Relaxed surfaces of S2AlGaSe (R-3m)

Miller indices refer to the conventional cell with roughly a = 3.7 Å, c = 55.0 Å. A slab's termination, or an adsorbate's site, needn't be the most stable one. Unless it was free, the lattice is the bulk crystal's, which may come from another functional.

A (0001) slab (2 Al, 2 Ga, 4 S and 2 Se atoms), relaxed in r2SCAN+rVV10:
10
Lattice="3.6516 0 0 -1.8258 3.1623 0 0 0 29.0913" pbc="T T F"
Se 0 0 7.015
Ga 0 2.108 8.194
S 0 2.108 10.387
Al 1.826 1.054 11.868
S 0 0 12.936
S 1.826 1.054 16.156
Al 0 0 17.223
S 0 2.108 18.705
Ga 0 2.108 20.897
Se 1.826 1.054 22.076

A (0001) slab (2 Al, 2 Ga, 4 S and 2 Se atoms), relaxed in r2SCAN+rVV10:
10
Lattice="3.6516 0 0 -1.8258 3.1623 0 0 0 29.2323" pbc="T T F"
S 0 0 7.02
Al 0 2.108 8.089
S 1.826 1.054 9.571
Ga 1.826 1.054 11.763
Se 0 0 12.943
Se 1.826 1.054 16.29
Ga 0 0 17.469
S 0 0 19.661
Al 0 2.108 21.144
S 1.826 1.054 22.212

A (0001) slab (4 Al, 4 Ga, 8 S and 4 Se atoms), relaxed in r2SCAN+rVV10 with the first 10 atoms held:
20
Lattice="3.6516 0 0 -1.8258 3.1623 0 0 0 47.6741" pbc="T T F"
Se 1.826 1.054 16.261
Ga 0 0 17.482
S 0 0 19.696
Al 0 2.108 21.174
S 1.826 1.054 22.262
S 0 2.108 25.412
Al 1.826 1.054 26.5
S 0 0 27.978
Ga 0 0 30.192
Se 0 2.108 31.413
S 0 0 7.02
Al 0 2.108 8.089
S 1.826 1.054 9.571
Ga 1.826 1.054 11.763
Se 0 0 12.943
Se 0 0 34.731
Ga 0 2.108 35.911
S 0 2.108 38.103
Al 1.826 1.054 39.585
S 0 0 40.654
